Relaxed structures: amorphous SiO2/HfO2 with an oxide layer of 75% Ba and 25% Al

Each slab has the added oxide between SiO2 below and HfO2 above. Learned potentials melted, quenched and relaxed it. DFT then relaxed only its middle, for up to 12 steps.

A slab (Al2Ba6Hf24O105Si24), relaxed in r2SCAN:
161
Lattice="10.5 0 0 0 10.5 0 0 0 30" pbc="T T F"
O 2.996 5.014 5.449
O 5.246 6.572 5.79
O 5.366 3.873 5.85
Si 4.455 5.193 6.152
O 0.257 4.085 6.414
O 7.318 8.254 6.385
Si 1.819 4.564 6.517
O 7.016 1.911 6.589
O 10.146 8.079 6.739
Si 5.887 7.631 6.875
O 3.101 0.407 6.971
O 2.465 3.141 7.038
Si 5.922 2.995 7.11
O 4.772 8.794 7.128
O 1.563 6.036 7.181
Si 8.675 8.676 7.223
O 8.685 10.321 7.271
Si 8.118 1.306 7.623
Si 0.922 7.451 7.62
O 2.119 8.527 7.557
Si 3.167 1.871 7.718
O 9.255 2.443 7.734
Si 3.418 9.474 7.704
O 4.248 5.209 7.81
O 4.739 2.2 7.867
Si 10.026 3.853 7.867
O 6.521 4.073 8.201
O 6.17 6.789 8.248
O 9.201 5.213 8.268
O 8.483 7.932 8.648
Si 5.619 5.339 8.721
O 7.323 1.287 9.038
O 0.644 3.569 9.021
O 0.328 7.123 9.113
O 2.486 1.594 9.174
Si 9.276 6.598 9.167
O 3.622 9.763 9.306
Si 2.797 0.37 10.2
O 5.337 5.142 10.3
O 9.171 0.207 10.622
Si 7.666 0.865 10.569
Si 0.564 4.005 10.565
O 8.855 6.609 10.72
O 1.379 10.194 10.701
O 9.422 4.1 10.847
O 1.453 5.226 10.93
O 6.433 -0.001 11.116
O 0.951 2.6 11.317
O 3.783 0.594 11.464
O 7.746 2.128 11.544
Si 10.442 10.212 11.501
Ba 2.626 7.248 11.598
Si 5.497 4.849 11.933
O 10.141 8.687 11.914
Si 8.425 3.514 11.958
Si 9.165 7.362 12.138
Si 5.148 10.414 12.137
O 7.094 4.445 12.184
O 4.202 3.892 12.441
O 4.916 8.834 12.355
O 5.188 6.24 12.645
O 0.217 0.664 12.844
Si 0.515 2.289 12.819
O 7.771 7.695 12.848
O 10.149 6.393 12.996
O 9.578 3.085 13.164
Al 6.017 7.705 13.219
O 5.401 0.658 13.531
Si 3.018 3.89 13.615
O 2.123 5.242 13.595
O 1.865 2.658 13.692
Si 0.829 6.228 14.153
O 1.693 7.593 14.276
O 6.378 3.207 14.509
Al 6.273 1.437 14.782
O 5.82 7.725 14.912
O 3.814 3.877 15.046
O 7.823 0.984 15.319
O 0.098 5.495 15.359
Ba 1.574 10.102 15.374
O 9.815 9.043 15.646
Si 5.313 3.554 15.694
Ba 8.908 3.276 15.916
Ba 3.875 6.697 15.9
Ba 8.131 7.051 15.892
O 5.319 1.985 16.309
O 10.442 1.23 16.525
O 5.802 4.813 16.548
Hf 8.825 10.321 16.612
O 7.268 9.168 17.184
Ba 0.876 5.111 17.83
O 2.181 7.283 18.102
O 2.012 2.89 18.184
O 1.879 10.235 18.21
O 9.797 3.128 18.308
O 7.208 6.669 18.319
O 9.855 7.14 18.312
O 4.748 10.254 18.332
O 4.751 6.858 18.364
O 9.831 10.119 18.443
Hf 5.647 1.659 18.477
O 7.101 3.232 18.542
O 4.559 3.436 18.482
Hf 0.654 1.532 18.565
Hf 6.028 8.506 18.649
Hf 5.97 5.025 18.788
Hf 0.784 8.547 18.817
O 7.312 0.708 19.013
Hf 3.134 3.275 19.896
Hf 8.692 3.455 19.925
O 2.297 5.102 19.919
Hf 3.333 6.836 19.893
Hf 8.63 6.77 19.879
Hf 3.306 10.286 19.893
Hf 8.629 10.209 20.046
O 7.434 8.55 20.067
O 2.083 1.435 20.194
O 7.431 5.075 20.206
O 4.7 1.549 20.297
O 9.773 1.548 20.349
O 9.905 5.062 20.325
O 2.156 8.584 20.299
O 4.759 5.178 20.411
O 4.711 8.597 20.359
O 9.967 8.543 20.454
O 8.781 3.307 22.048
O 8.794 6.818 22.043
O 8.78 10.33 22.047
O 3.53 3.308 22.056
O 3.543 6.818 22.053
O 3.529 10.33 22.058
O 0.821 6.817 22.244
O 6.069 6.818 22.24
O 0.811 3.314 22.254
O 6.059 3.314 22.252
O 0.81 10.321 22.253
O 6.058 10.32 22.252
Hf 4.942 1.567 22.544
Hf 10.194 1.566 22.537
Hf 4.954 5.066 22.534
Hf 10.207 5.065 22.53
Hf 4.954 8.568 22.536
Hf 10.207 8.567 22.528
Hf 2.286 3.313 23.643
Hf 7.537 3.313 23.636
Hf 2.292 6.816 23.637
Hf 7.544 6.816 23.628
Hf 2.284 10.318 23.644
Hf 7.537 10.319 23.636
O 3.58 1.569 24.025
O 8.831 1.568 24.016
O 3.588 5.066 24.007
O 8.839 5.066 23.999
O 3.588 8.569 24.008
O 8.839 8.57 23.997
O 1.136 1.566 24.066
O 6.389 1.568 24.065
O 1.147 5.07 24.061
O 6.399 5.071 24.057
O 1.146 8.563 24.06
O 6.4 8.565 24.058

A slab (Al2Ba6Hf24O105Si24), relaxed in r2SCAN:
161
Lattice="10.5 0 0 0 10.5 0 0 0 29" pbc="T T F"
O 10.183 8.895 5.108
O 0.717 1.18 5.332
O 9.416 6.224 5.38
O 10.373 3.712 5.457
O 7.665 4.291 5.729
O 4.187 0.811 5.826
Si 0.645 10.102 5.803
O 5.076 3.48 5.871
Si 9.2 7.764 5.874
O 7.568 8.087 5.928
O 2.51 2.918 6.008
Si 9.216 4.729 6.033
O 2.205 9.547 5.959
Si 0.905 2.618 6.134
O 4.89 8.663 6.281
Si 3.995 2.358 6.4
O 5.842 6.102 6.439
Si 6.223 4.49 6.477
Si 3.746 9.859 6.5
Si 6.169 7.696 6.737
O 10.27 10.38 7.137
O 9.73 7.758 7.409
O 9.373 4.705 7.663
O 0.59 2.769 7.754
O 4.166 2.169 8.021
O 6.368 3.982 8.005
O 3.679 10.112 8.12
Si 9.988 9.17 8.151
O 6.127 0.39 8.302
O 6.428 7.874 8.361
O 8.078 1.781 8.646
Si 10.389 3.931 8.676
Si 4.596 0.791 8.783
O 0.977 9.071 8.771
O 8.571 9.499 8.828
O 1.06 5.185 8.861
Si 7.555 0.306 9.081
Si 7.442 3.268 9.064
O 3.684 4.798 9.558
O 8.775 3.894 9.654
Si 2.262 5.545 9.877
Si 6.513 7.245 9.896
O 2.421 7.18 9.975
O 6.221 3.184 10.193
O 0.433 3.269 10.24
O 5.91 5.75 10.243
Si 1.392 8.41 10.211
O 4.449 0.989 10.344
Si 5.063 4.367 10.341
O 8.043 7.221 10.438
O 7.445 0.328 10.709
O 5.618 8.307 10.735
O 0.007 7.98 10.945
O 2.025 9.649 11.105
O 1.828 5.105 11.412
Si 0.367 4.324 11.498
O 9.751 5.493 11.517
Si 9.254 7.055 11.53
Ba 10.412 1.135 11.634
O 4.357 3.486 11.649
Si 4.502 1.842 11.702
Si 7.102 0.384 12.305
Si 5.452 8.37 12.357
O 3.17 1.224 12.457
Si 2.765 10.084 12.519
O 5.827 1.428 12.55
O 4.1 9.244 12.705
O 0.279 3.457 12.839
O 6.626 9.435 12.86
O 8.905 7.398 13.037
O 8.39 0.838 13.112
O 5.442 7.006 13.113
O 1.697 9.952 13.689
Ba 2.604 4.087 13.95
Ba 8.801 4.998 14.388
Ba 8.973 9.28 14.851
O 2.571 2.034 15.344
Ba 5.174 1.158 15.434
O 1.264 7.834 15.448
Al 1.9 9.45 15.425
Ba 5.334 7.356 15.631
O 6.905 5.074 15.935
O 0.301 5.153 15.947
O 3.202 5.539 16.016
O 0.675 0.217 16.14
O 3.496 9.712 16.076
O 6.888 9.858 16.057
Al 1.585 6.314 16.195
Si 1.582 1.612 16.511
O 0.943 2.864 17.333
O 5.181 3.506 17.663
O 8.693 3.462 17.707
O 8.886 8.696 17.716
O 8.764 5.984 17.843
O 5.281 0.755 17.908
O 2.286 0.974 17.853
Hf 7.009 4.716 17.872
O 5.287 6.083 17.907
O 5.292 8.718 17.933
O 8.791 0.715 17.953
Hf 10.325 4.658 18.01
Hf 3.687 4.889 18.008
O 1.697 5.978 17.962
O 1.731 8.879 17.988
Hf 7.067 9.936 18.074
Hf 3.614 9.862 18.234
Hf 10.427 9.877 18.26
O 3.303 3.307 19.303
Hf 5.209 2.146 19.357
Hf 8.662 2.153 19.367
Hf 8.764 7.284 19.391
Hf 1.682 2.15 19.467
O 6.935 3.243 19.492
Hf 1.733 7.388 19.476
Hf 5.349 7.374 19.479
O 10.483 3.281 19.613
O 7.112 8.498 19.59
O 3.522 8.441 19.707
O 10.461 8.48 19.727
O 0.135 0.683 19.803
O 6.994 0.746 19.832
O 3.539 5.937 19.806
O 10.487 5.937 19.813
O 7.027 5.96 19.811
O 3.549 0.726 19.904
O 5.267 1.848 21.519
O 1.768 1.851 21.518
O 8.773 1.853 21.52
O 1.766 7.1 21.517
O 5.271 7.097 21.515
O 8.778 7.102 21.518
O 1.764 4.573 21.715
O 5.266 4.57 21.712
O 8.768 4.573 21.712
O 1.769 9.823 21.718
O 5.268 9.82 21.712
O 8.77 9.823 21.717
Hf 0.019 0.438 22.005
Hf 3.517 0.437 22.003
Hf 7.017 0.435 22.004
Hf 0.017 5.69 22.001
Hf 3.515 5.685 21.997
Hf 7.016 5.685 21.999
Hf 1.764 3.1 23.104
Hf 5.264 3.099 23.104
Hf 8.767 3.102 23.104
Hf 1.768 8.349 23.104
Hf 5.268 8.347 23.102
Hf 8.771 8.351 23.106
O 0.017 1.808 23.477
O 3.516 1.803 23.477
O 7.013 1.804 23.475
O 3.516 4.245 23.525
O 7.016 4.246 23.526
O 0.013 4.251 23.53
O 0.018 7.056 23.477
O 3.519 7.052 23.471
O 7.018 7.054 23.471
O 0.02 9.499 23.534
O 3.519 9.493 23.529
O 7.016 9.495 23.529

A slab (Al2Ba6Hf24O105Si24), relaxed in r2SCAN:
161
Lattice="10.5 0 0 0 10.5 0 0 0 29" pbc="T T F"
O 1.71 0.561 5.017
O 2.025 3.406 5.145
O 2.77 6.049 5.407
O 9.518 6.581 5.397
O 8.828 3.955 5.456
O 4.935 7.755 5.52
O 2.35 8.626 5.525
O 10.242 9.147 5.491
Si 1.447 2 5.738
O 10.325 1.927 5.861
Si 1.227 9.735 5.861
O 7.623 1.511 5.966
Si 3.375 7.465 5.976
Si 2.111 4.739 6.121
O 7.717 8.217 6.072
Si 8.882 2.516 6.233
Si 9.522 5.212 6.24
Si 9.323 7.994 6.179
Si 6.15 8.318 6.492
O 0.576 4.932 6.619
O 5.924 9.937 6.584
Si 6.875 0.625 7.132
O 2.175 1.933 7.196
O 3.033 4.495 7.417
O 1.116 10.161 7.45
O 8.635 5.38 7.607
O 3.365 7.484 7.601
O 9.944 7.774 7.686
O 8.842 2.826 7.831
O 5.944 7.46 7.872
O 8.086 10.448 7.977
O 5.98 1.523 8.124
Si 1.67 0.915 8.348
Si 8.258 4.146 8.582
Si 4.543 7.228 8.69
O 6.67 3.954 8.806
Si 3.287 4.509 8.979
O 4.23 3.252 9.058
Si 5.683 2.662 9.199
Si 9.265 7.823 9.183
O 2.99 0.551 9.299
O 0.533 1.453 9.291
O 4.125 5.843 9.395
O 7.704 7.504 9.605
Si 8.332 10.415 9.631
O 9.532 9.32 9.726
O 2.008 4.287 9.916
O 4.929 8.195 9.943
O 8.931 4.476 10.031
O 10.154 6.819 10.056
O 8.838 1.217 10.446
O 6.989 9.834 10.354
O 5.38 1.738 10.524
Si 6.511 8.29 10.479
Si 3.829 1.066 10.67
Si 10.464 1.329 10.828
Si 9.545 5.629 11.008
O 2.979 2.303 11.314
Ba 2.08 8.673 11.306
Si 1.864 3.483 11.356
O 0.409 2.752 11.487
O 0.494 0.124 11.707
O 0.379 5.253 11.786
O 3.858 10.427 11.763
O 6.406 7.627 11.941
O 8.504 6.156 12.106
O 2.474 4.399 12.572
Si 7.475 7.018 13.038
Si 1.341 5.491 13.107
O 1.856 6.992 13.272
Ba 4.164 1.896 13.846
O 8.175 8.247 13.792
O 6.816 5.962 14.082
Ba 0.148 0.3 14.434
O 0.551 4.92 14.361
O 1.874 2.189 14.463
O 7.673 0.759 14.57
O 6.406 3.351 14.796
Al 7.391 9.507 14.903
O 5.696 9.213 15.088
Al 0.886 3.388 15.248
Si 6.622 4.89 15.333
O 9.816 2.573 15.456
Ba 3.757 7.585 15.519
Hf 7.934 2.291 15.746
Ba 10.153 7.221 15.734
O 1.567 9.256 15.904
O 5.318 5.346 16.158
O 8.628 9.375 16.155
O 7.974 4.668 16.256
O 1.581 4.116 16.635
Ba 5.162 0.03 17.262
O 7.507 1.447 17.536
O 3.44 8.778 17.827
Hf 1.674 9.774 17.848
O 2.88 0.985 17.875
O 10.389 8.51 17.89
O 10.456 0.671 17.974
O 3.358 6.241 17.972
O 10.342 5.8 18.086
Hf 8.807 9.832 18.141
O 6.918 6.429 18.15
Hf 5.148 5.196 18.251
O 6.919 9.28 18.323
Hf 1.889 4.816 18.384
Hf 8.435 5.005 18.413
O 3.766 3.754 18.644
O 6.598 3.857 18.721
O 8.991 3.24 19.205
Hf 3.215 2.001 19.521
Hf 7.101 2.091 19.507
O 1.427 3.216 19.487
Hf 10.453 1.854 19.602
Hf 10.45 7.345 19.598
Hf 3.436 7.655 19.596
Hf 6.809 7.802 19.68
O 1.627 8.6 19.654
O 5.213 1.372 19.758
O 8.778 8.55 19.807
O 8.629 0.768 20.004
O 5.101 6.119 20.038
O 5.053 8.697 20.017
O 1.638 0.758 20.135
O 8.669 6.005 20.104
O 1.653 6.063 20.07
O 3.396 1.979 21.724
O 6.896 1.986 21.73
O 10.39 1.983 21.718
O 3.405 7.228 21.72
O 6.911 7.234 21.724
O 10.395 7.229 21.715
O 3.401 4.7 21.92
O 6.9 4.707 21.927
O 10.4 4.701 21.916
O 3.403 9.952 21.912
O 6.901 9.956 21.919
O 10.398 9.955 21.909
Hf 1.649 0.568 22.198
Hf 5.152 0.571 22.21
Hf 8.649 0.575 22.204
Hf 1.65 5.814 22.202
Hf 5.152 5.819 22.209
Hf 8.653 5.822 22.206
Hf 3.397 3.229 23.312
Hf 6.898 3.236 23.316
Hf 10.397 3.23 23.308
Hf 3.403 8.481 23.302
Hf 6.906 8.484 23.308
Hf 10.401 8.483 23.298
O 1.642 1.933 23.673
O 5.144 1.937 23.686
O 8.649 1.941 23.682
O 1.648 4.377 23.736
O 5.145 4.38 23.74
O 8.65 4.384 23.737
O 1.651 7.186 23.668
O 5.156 7.187 23.679
O 8.661 7.19 23.681
O 1.652 9.628 23.723
O 5.151 9.628 23.732
O 8.654 9.634 23.73

A slab (Al2Ba6Hf24O105Si24), relaxed in r2SCAN:
161
Lattice="10.5 0 0 0 10.5 0 0 0 30" pbc="T T F"
O 8.546 9.016 5.447
O 9.991 1.163 5.644
O 8.214 6.169 5.677
O 1.482 3.083 6.073
O 9.409 3.753 6.09
Si 7.879 7.685 6.211
Si 9.007 10.452 6.199
O 6.736 4.058 6.273
O 7.59 0.715 6.416
Si 10.462 2.546 6.434
O 2.165 5.665 6.356
O 6.249 7.796 6.366
Si 8.198 4.75 6.52
O 4.088 3.887 6.693
O 3.49 7.952 6.66
Si 2.477 4.132 6.841
O 5.176 10.099 6.882
Si 4.969 8.501 7.104
Si 5.566 3.624 7.322
Si 2.273 7.023 7.254
O 0.841 7.789 7.304
Si 6.334 0.602 7.434
O 9.816 9.944 7.524
O 5.664 2.043 7.634
O 8.616 7.689 7.649
O 10.492 2.224 8.016
Si 10.016 8.405 8.025
O 8.33 4.993 8.137
O 2.137 4.033 8.426
O 5.89 4.426 8.721
O 4.992 8.235 8.693
O 6.987 0.029 8.799
O 2.608 6.528 8.779
O 1.39 0.299 9.307
Si 0.327 1.538 9.389
Si 7.31 4.896 9.401
Si 3.682 7.59 9.506
O 10.257 8.242 9.59
O 9.4 1.004 9.871
Si 1.841 4.079 10.043
Si 7.948 0.327 10.126
O 6.953 6.303 10.118
O 2.793 8.752 10.203
O 1.061 2.623 10.337
O 7.68 3.883 10.623
Si 1.914 10.043 10.632
O 4.266 6.705 10.694
O 3.319 3.953 10.767
O 1.061 5.208 10.807
O 8.35 9.455 10.895
O 7.257 1.365 11.136
Si 9.761 8.655 11.09
Si 5.759 6.379 11.212
O 2.786 0.543 11.549
O 0.611 9.609 11.535
Si 7.842 2.717 11.847
O 5.565 4.913 11.898
O 4.754 2.28 12.001
Si 4.332 3.835 11.996
O 9.718 7.48 12.125
O 9.363 2.913 12.249
O 6.195 7.587 12.153
O 5.127 10.158 12.285
Si 4.095 0.882 12.51
Ba 1.826 6.933 12.493
Si 5.358 8.71 13.027
Ba 0.939 2.162 13.078
O 7.112 2.826 13.333
Ba 8.644 5.518 13.331
O 3.594 4.267 13.404
O 3.96 8.108 13.506
O 3.46 1.172 13.954
O 6.399 8.951 14.209
O 0.453 6.506 14.804
Al 7.688 2.218 14.927
Si 4.076 4.552 14.967
O 8.372 0.583 15.126
O 0.991 3.848 15.178
O 5.542 5.166 15.171
O 1.163 0.58 15.319
Al 7.505 9.526 15.353
O 8.918 3.346 15.479
O 2.916 5.661 15.488
O 9.058 8.709 15.54
Si 1.295 5.377 15.589
Hf 2.952 1.483 15.938
O 3.883 3.262 15.886
O 8.184 5.981 15.917
Ba 4.483 8.054 16.069
O 6.577 2.465 16.326
Hf 10.149 10.382 16.279
O 4.3 0.283 16.498
Hf 9.647 7.124 16.617
Hf 6.944 4.547 16.689
O 6.549 9.448 16.774
Hf 10.26 3.414 16.953
O 0.578 5.46 17.088
O 0.525 8.81 17.245
O 10.151 1.47 17.47
O 1.865 2.6 17.454
Hf 5.989 0.722 17.647
O 8.546 4.073 18.042
O 5.842 5.271 18.07
O 7.892 0.613 18.305
O 8.64 7.388 18.286
O 3.296 7.502 18.357
O 2.509 0.143 18.515
Ba 3.611 4.167 18.72
O 4.818 1.92 18.874
Hf 1.872 8.629 18.933
Hf 1.169 1.56 19.085
O 5.434 9.968 19.285
O 0.158 3.361 19.423
Ba 5.668 7.504 19.644
O 0.006 10.497 19.684
O 0.63 7.323 19.804
Hf 8.63 0.362 20.021
Hf 8.896 3.903 20.003
Hf 3.933 0.481 20.051
Hf 9.254 7.448 20.124
O 2.531 2.046 20.52
O 8.03 2.24 20.6
O 8.228 5.747 20.572
O 8.025 9.043 20.6
O 2.809 9.277 20.637
O 4.025 0.452 22.25
O 4.026 7.455 22.25
O 9.277 0.454 22.258
O 4.024 3.956 22.251
O 9.274 3.957 22.258
O 9.276 7.453 22.257
O 1.497 0.459 22.449
O 6.749 0.461 22.449
O 1.496 3.959 22.447
O 6.748 3.96 22.45
O 1.498 7.458 22.448
O 6.75 7.46 22.451
Hf 2.611 2.21 22.734
Hf 7.863 2.21 22.741
Hf 2.612 5.709 22.735
Hf 7.864 5.71 22.743
Hf 2.613 9.209 22.735
Hf 7.865 9.21 22.742
Hf 0.029 0.458 23.841
Hf 5.276 0.458 23.835
Hf 0.029 3.958 23.84
Hf 5.277 3.958 23.835
Hf 0.029 7.458 23.84
Hf 5.277 7.459 23.836
O 3.982 2.207 24.205
O 9.233 2.21 24.214
O 3.984 5.71 24.206
O 9.234 5.71 24.217
O 3.983 9.207 24.208
O 9.235 9.206 24.215
O 1.175 2.21 24.262
O 6.423 2.209 24.263
O 1.177 5.708 24.261
O 6.423 5.708 24.263
O 1.175 9.21 24.261
O 6.423 9.211 24.262

A slab (Al2Ba6Hf24O105Si24), relaxed in r2SCAN:
161
Lattice="10.5 0 0 0 10.5 0 0 0 30" pbc="T T F"
O 1.194 2.421 5.442
O 9.444 0.815 5.802
O 1.853 4.984 5.825
O 3.773 2.955 5.867
O 1.628 7.661 5.92
O 3.962 6.274 6.146
O 5.391 8.342 6.076
O 7.312 9.922 6.101
O 5.031 0.62 6.216
Si 2.246 3.444 6.16
O 1.341 10.381 6.221
Si 0.433 1.247 6.264
O 9.752 8.802 6.391
Si 2.404 6.354 6.515
O 6.418 5.698 6.647
Si 0.856 8.887 6.658
Si 5.823 9.786 6.69
Si 8.786 10.09 6.654
Si 4.861 2.137 6.774
O 6.269 3.005 6.786
Si 5.295 6.881 6.79
Si 6.443 4.4 7.639
O 0.125 1.775 7.767
O 2.088 3.343 7.759
O 2.34 6.485 8.144
O 4.353 1.982 8.326
O 1.108 8.76 8.256
O 5.719 9.681 8.318
O 8.699 10.322 8.269
O 5.27 7.155 8.392
O 5.158 4.375 8.635
Si 0.986 2.712 8.747
O 7.704 4.504 8.67
Si 1.553 7.498 9.158
Si 5.941 8.342 9.247
O 0.121 3.906 9.395
Si 4.632 3.086 9.51
O 0.218 6.698 9.587
O 7.387 7.309 9.597
Si 8.777 0.426 9.744
O 1.509 1.737 9.909
Si 7.636 5.649 9.909
O 8.494 2.005 10.106
O 5.843 2.375 10.302
Si 0.12 5.233 10.287
O 2.468 7.852 10.409
O 10.159 10.35 10.378
O 3.443 3.523 10.528
O 7.398 10.483 10.546
O 5.346 8.676 10.68
O 9.043 5.432 10.789
O 6.477 5.224 10.945
Si 0.94 0.704 11.004
Si 7.09 1.624 10.959
O 1.376 5.105 11.305
O 2.109 10.188 11.391
Si 2.834 4.378 11.842
Si 2.329 8.642 11.838
O 4.083 5.449 12.077
Ba 8.828 8.121 12.088
O 0.345 1.483 12.267
Si 5.674 5.567 12.316
Si 5.289 8.557 12.311
O 6.98 1.809 12.523
O 6.002 7.127 12.68
O 1.115 8.04 12.684
O 3.719 8.547 12.663
O 6.152 9.62 13.109
O 2.405 3.783 13.228
O 8.808 10.427 13.162
O 6.344 4.685 13.482
Al 7.17 0.463 13.614
Si 10.154 0.76 13.582
Ba 0.123 4.464 14.215
O 0.674 10.239 14.245
O 9.649 2.036 14.421
O 9.543 7.69 14.416
Al 0.607 8.485 14.378
Si 6.399 4.243 15.056
O 7.15 0.688 15.342
O 5.28 3.235 15.528
O 7.898 3.771 15.639
O 1.644 7.987 15.659
O 6.293 5.592 16.025
Hf 8.633 1.768 16.178
Ba 7.837 8.496 16.321
Ba 3.64 5.065 16.428
O 0.813 5.488 16.516
O 9.569 0.113 16.707
O 0.036 2.601 16.872
Hf 1.101 7.463 17.436
Hf 7.259 4.581 17.636
Ba 5.171 1.151 17.814
Hf 0.446 0.804 18.007
Hf 0.507 4.217 18.011
O 9.585 7.702 18.011
O 7.947 2.357 18.102
O 2.865 6.9 18.203
O 1.215 9.35 18.341
O 2.36 1.248 18.362
O 5.74 3.851 18.512
O 2.428 4.084 18.483
O 7.259 6.377 18.514
O 9.067 4.579 18.66
O 7.116 9.667 18.65
O 4.238 9.686 19.136
O 0.568 6.028 19.293
O 0.268 2.675 19.505
Hf 9.026 6.55 19.458
O 9.724 0.464 19.553
Hf 2.521 9.659 19.849
Hf 8.762 2.537 19.949
Hf 2.397 2.533 20.032
Hf 2.541 5.991 20.027
O 4.383 2.324 20.071
Ba 5.521 7.783 20.07
Hf 8.235 9.857 20.145
O 4.495 5.464 20.22
Hf 5.503 3.824 20.528
O 7.566 4.047 20.738
O 7.59 1.11 20.847
O 2.584 7.868 20.814
O 8.185 7.886 20.759
O 2.206 0.774 20.942
O 2.207 4.287 20.989
O 0.92 2.645 22.541
O 6.17 2.644 22.542
O 0.919 6.147 22.54
O 6.169 6.147 22.541
O 0.919 9.647 22.539
O 6.169 9.644 22.54
O 3.448 2.638 22.737
O 8.697 2.639 22.738
O 3.447 6.137 22.736
O 8.698 6.137 22.739
O 3.447 9.638 22.737
O 8.697 9.638 22.736
Hf 2.334 0.888 23.026
Hf 7.584 0.887 23.024
Hf 2.335 4.388 23.025
Hf 7.585 4.389 23.026
Hf 2.335 7.888 23.023
Hf 7.585 7.888 23.025
Hf 4.92 2.637 24.127
Hf 10.171 2.639 24.127
Hf 4.92 6.137 24.126
Hf 10.171 6.138 24.125
Hf 4.921 9.636 24.125
Hf 10.171 9.638 24.125
O 0.966 0.893 24.499
O 6.216 0.89 24.497
O 9.025 0.888 24.549
O 0.966 4.393 24.495
O 6.215 4.392 24.498
O 0.966 7.893 24.496
O 3.775 7.886 24.549
O 6.216 7.892 24.498
O 3.775 0.887 24.551
O 3.774 4.387 24.551
O 9.025 4.388 24.554
O 9.026 7.888 24.55

A slab (Al2Ba6Hf24O105Si24), relaxed in r2SCAN:
161
Lattice="10.5 0 0 0 10.5 0 0 0 29" pbc="T T F"
O 4.05 3.231 5.04
O 6.595 4.036 5.113
O 1.349 4.02 5.293
O 7.47 6.649 5.303
O 6.12 1.372 5.45
O 3.249 5.728 5.523
O 5.039 7.69 5.458
Si 5.555 2.891 5.625
O 9.084 4.483 5.712
O 6.96 9.418 5.66
Si 2.902 4.169 5.773
Si 7.578 5.099 5.877
Si 6.583 7.89 5.94
O 8.576 0.774 6.132
Si 0.034 3.964 6.277
Si 3.808 7.034 6.287
Si 7.029 0.372 6.386
O 2.605 8.134 6.397
O 0.534 10.145 6.629
O 0.008 2.388 6.665
Si 9.966 0.881 6.942
O 5.448 2.96 7.231
Si 1.488 8.949 7.283
O 2.979 3.756 7.364
O 6.995 5.216 7.413
O 0.316 5.029 7.469
O 6.71 7.757 7.564
O 4.504 6.445 7.661
O 0.514 7.755 7.839
O 6.599 0.377 8.011
Si 6.077 6.374 8.131
Si 4.164 3.02 8.188
O 2.411 9.719 8.368
O 9.461 0.794 8.471
Si 0.559 6.25 8.48
O 3.743 1.508 8.597
O 1.979 5.979 9.128
Si 3.555 0.001 9.272
O 4.986 9.688 9.335
Si 6.366 0.056 9.52
O 4.825 3.748 9.479
O 9.833 6.209 9.55
O 5.927 6.524 9.766
Si 9.209 0.318 10.037
O 7.755 9.988 10.114
O 5.98 1.43 10.269
Si 5.696 2.967 10.604
Si 2.281 5.475 10.638
O 7.144 3.69 10.768
O 10.391 10.068 10.76
O 3.345 0.035 10.944
O 8.899 1.676 10.931
O 2.437 3.935 10.856
O 3.43 6.552 11.017
Si 9.914 5.708 11.077
Si 5.02 6.855 11.092
O 9.705 4.113 11.208
Si 8.475 3.107 11.483
O 0.971 5.965 11.54
O 5.017 8.393 11.649
O 4.882 3.059 11.981
O 8.919 6.517 12.027
Ba 1.18 8.519 12.19
Si 4.37 9.875 12.159
O 5.497 5.912 12.299
Ba 2.386 2.143 12.354
O 5.491 0.252 12.85
Al 4.963 4.432 13.036
O 8.261 3.017 13.109
O 3.115 9.713 13.22
Si 8.984 6.858 13.68
O 0.011 7.194 14.021
O 7.991 8.07 13.972
O 3.574 4.157 14.092
Ba 7.687 0.348 14.248
O 6.223 4.369 14.235
Si 7.769 3.936 14.422
O 8.669 5.33 14.408
Ba 5.658 7.665 14.605
Ba 0.997 5.175 15.215
O 3.215 6.715 15.291
Ba 3.882 0.502 15.507
O 7.911 2.911 15.649
O 1.094 2.642 15.755
Hf 4.408 4.378 15.948
O 6.195 9.899 15.978
O 5.285 2.656 16.163
O 1.925 9.067 16.155
O 5.671 5.804 16.392
Si 2.926 7.818 16.4
O 4.249 8.444 17.197
O 2.986 4.076 17.378
O 7.8 0.776 17.635
O 10.443 0.765 17.583
Hf 1.212 2.558 17.631
Hf 6.792 2.595 17.568
O 2.346 7.058 17.736
O 2.484 0.822 17.762
O 7.951 4.424 17.785
O 0.425 4.641 17.893
O 7.349 7.797 17.892
O 10.466 7.76 17.888
Hf 0.986 9.649 17.956
Hf 6.382 9.72 17.965
Hf 6.536 5.867 18.183
O 5.35 1.115 18.29
O 5.494 3.964 18.51
Al 0.917 6.256 18.554
Hf 3.736 0.682 19.314
Hf 9.067 0.886 19.25
O 10.301 2.575 19.298
Hf 9.255 4.333 19.329
Hf 3.7 4.413 19.27
O 4.878 6.247 19.302
Hf 3.686 7.814 19.256
Hf 8.953 7.878 19.297
O 4.913 9.405 19.44
O 10.136 9.624 19.527
O 2.345 9.482 19.603
O 2.792 2.595 19.689
O 7.738 2.556 19.662
O 7.657 9.645 19.715
O 2.33 5.978 19.785
O 7.696 6.061 19.825
O 10.135 6.158 19.761
O 3.585 0.822 21.41
O 8.833 0.823 21.404
O 3.582 4.318 21.411
O 8.832 4.32 21.406
O 3.58 7.816 21.405
O 8.829 7.818 21.399
O 1.055 0.821 21.604
O 6.302 0.817 21.601
O 1.052 4.319 21.605
O 6.301 4.317 21.604
O 1.048 7.819 21.594
O 6.3 7.818 21.593
Hf 2.169 2.571 21.895
Hf 7.417 2.568 21.888
Hf 2.166 6.071 21.889
Hf 7.416 6.069 21.883
Hf 2.166 9.568 21.886
Hf 7.416 9.568 21.881
Hf 4.83 0.815 22.995
Hf 10.079 0.818 22.991
Hf 4.83 4.317 22.996
Hf 10.077 4.319 22.994
Hf 4.829 7.816 22.989
Hf 10.077 7.818 22.986
O 0.723 2.569 23.418
O 3.531 2.571 23.375
O 5.974 2.565 23.415
O 8.78 2.571 23.366
O 0.721 6.071 23.412
O 3.53 6.071 23.366
O 5.974 6.069 23.41
O 8.779 6.074 23.362
O 0.723 9.566 23.411
O 3.532 9.567 23.361
O 5.975 9.564 23.411
O 8.781 9.569 23.356
